Relaxed structures from a DFT study of rutile TiO2 with 2 Al for Ti and 1 O vacancy in 16 formula units; lowest arrangement found, (100) film at -2% biaxial strain

They can include metastable forms, forms that only their symmetry keeps from distorting, and reference structures, such as a clean host or a free molecule. Many lattices were held, and may come from another functional. Learned potentials proposed many of the starting structures, and made any amorphous part.

A crystal, started in the rutile structure (Al2Ti14O31), relaxed in PBEsol while clamped as a (100) film:
{"group": "Cm", "cell": {"a": 12.852, "b": 11.497, "c": 8.977, "beta": 133.13}, "sites": [["Al", "4b", 0.2451, 0.1215, 0.4882], ["O", "2a", 0.1548, 0, 0.2984], ["O", "2a", 0.155, 0.5, 0.8], ["O", "2a", 0.1562, 0, 0.7997], ["O", "2a", 0.331, 0, 0.6726], ["O", "2a", 0.3376, 0.5, 0.6851], ["O", "2a", 0.3383, 0, 0.1915], ["O", "2a", 0.3449, 0.5, 0.1926], ["O", "4b", 0.0903, 0.1273, 0.9854], ["O", "4b", 0.0931, 0.1255, 0.4851], ["O", "4b", 0.0943, 0.3759, 0.4841], ["O", "4b", 0.0981, 0.3813, 0.0023], ["O", "4b", 0.1547, 0.2505, 0.7997], ["O", "4b", 0.163, 0.2495, 0.3144], ["O", "4b", 0.3415, 0.2497, 0.1924], ["O", "4b", 0.3484, 0.2362, 0.7059], ["O", "4b", 0.4014, 0.3758, 0.5031], ["O", "4b", 0.4031, 0.1247, 0.5042], ["O", "4b", 0.4064, 0.3726, 0.0064], ["O", "4b", 0.4126, 0.1203, 0.0194], ["Ti", "2a", 0.0028, 0, 0.4943], ["Ti", "2a", 0.0103, 0, 0.0198], ["Ti", "2a", 0.4689, 0, 0.941], ["Ti", "2a", 0.4937, 0, 0.4938], ["Ti", "4b", 0.0181, 0.2546, 0.0339], ["Ti", "4b", 0.2468, 0.1251, 0.9959], ["Ti", "4b", 0.2503, 0.3754, 0.9964], ["Ti", "4b", 0.2733, 0.3575, 0.5473], ["Ti", "4b", 0.4982, 0.2496, 0.4948]]}

A crystal, started in the rutile structure (Al2Ti14O31), relaxed in r2SCAN+rVV10 while clamped as a (100) film:
{"group": "Cm", "cell": {"a": 12.827, "b": 11.528, "c": 8.954, "beta": 133.14}, "sites": [["Al", "4b", 0.2454, 0.1212, 0.4888], ["O", "2a", 0.1549, 0.5, 0.7998], ["O", "2a", 0.1555, 0, 0.2992], ["O", "2a", 0.1567, 0, 0.7996], ["O", "2a", 0.3309, 0, 0.6728], ["O", "2a", 0.3374, 0, 0.1915], ["O", "2a", 0.3378, 0.5, 0.6858], ["O", "2a", 0.3453, 0.5, 0.1926], ["O", "4b", 0.0899, 0.1273, 0.9844], ["O", "4b", 0.0934, 0.1256, 0.485], ["O", "4b", 0.0938, 0.376, 0.4829], ["O", "4b", 0.0986, 0.3813, 0.0033], ["O", "4b", 0.1549, 0.2505, 0.7995], ["O", "4b", 0.1633, 0.2482, 0.3145], ["O", "4b", 0.3413, 0.2497, 0.1923], ["O", "4b", 0.3479, 0.236, 0.7054], ["O", "4b", 0.4012, 0.3758, 0.5028], ["O", "4b", 0.4032, 0.1248, 0.5051], ["O", "4b", 0.4064, 0.3727, 0.0066], ["O", "4b", 0.4132, 0.1201, 0.0208], ["Ti", "2a", 0.0032, 0, 0.4938], ["Ti", "2a", 0.0105, 0, 0.0198], ["Ti", "2a", 0.4693, 0, 0.9417], ["Ti", "2a", 0.493, 0, 0.4933], ["Ti", "4b", 0.0179, 0.2545, 0.0339], ["Ti", "4b", 0.2466, 0.1251, 0.9956], ["Ti", "4b", 0.2501, 0.3754, 0.9961], ["Ti", "4b", 0.2731, 0.3576, 0.5471], ["Ti", "4b", 0.4978, 0.2497, 0.4942]]}

A crystal, started in the rutile structure (Al2Ti14O31), relaxed in LDA while clamped as a (100) film:
{"group": "Cm", "cell": {"a": 12.743, "b": 11.416, "c": 8.891, "beta": 133.13}, "sites": [["Al", "4b", 0.2452, 0.1214, 0.4882], ["O", "2a", 0.155, 0, 0.2976], ["O", "2a", 0.1552, 0.5, 0.7992], ["O", "2a", 0.1565, 0, 0.799], ["O", "2a", 0.3307, 0, 0.6732], ["O", "2a", 0.3378, 0, 0.1919], ["O", "2a", 0.3379, 0.5, 0.6868], ["O", "2a", 0.3448, 0.5, 0.1929], ["O", "4b", 0.0897, 0.1274, 0.9836], ["O", "4b", 0.093, 0.1257, 0.484], ["O", "4b", 0.0941, 0.376, 0.483], ["O", "4b", 0.098, 0.3815, 0.0015], ["O", "4b", 0.1549, 0.2505, 0.799], ["O", "4b", 0.1636, 0.2497, 0.3143], ["O", "4b", 0.3411, 0.2497, 0.1929], ["O", "4b", 0.3486, 0.2358, 0.7072], ["O", "4b", 0.4016, 0.376, 0.5039], ["O", "4b", 0.4033, 0.1248, 0.5052], ["O", "4b", 0.4066, 0.3724, 0.0073], ["O", "4b", 0.413, 0.1204, 0.0212], ["Ti", "2a", 0.0029, 0, 0.4944], ["Ti", "2a", 0.0093, 0, 0.0178], ["Ti", "2a", 0.4693, 0, 0.9424], ["Ti", "2a", 0.494, 0, 0.4943], ["Ti", "4b", 0.0175, 0.2543, 0.0325], ["Ti", "4b", 0.247, 0.1251, 0.996], ["Ti", "4b", 0.25, 0.3754, 0.9964], ["Ti", "4b", 0.2733, 0.3575, 0.5473], ["Ti", "4b", 0.4983, 0.2497, 0.4949]]}
